Relaxed crystal structures

Ti3Fe (Fm-3m), relaxed in r2SCAN:
{"group": "Fm-3m", "cell": {"a": 6.283}, "sites": [["Fe", "4a", 0, 0, 0], ["Ti", "4b", 0.5, 0.5, 0.5], ["Ti", "8c", 0.25, 0.25, 0.25]]}

FeSn (P4/mmm), relaxed in r2SCAN:
{"group": "P4/mmm", "cell": {"a": 3.157, "c": 3.322}, "sites": [["Fe", "1a", 0, 0, 0], ["Sn", "1d", 0.5, 0.5, 0.5]]}
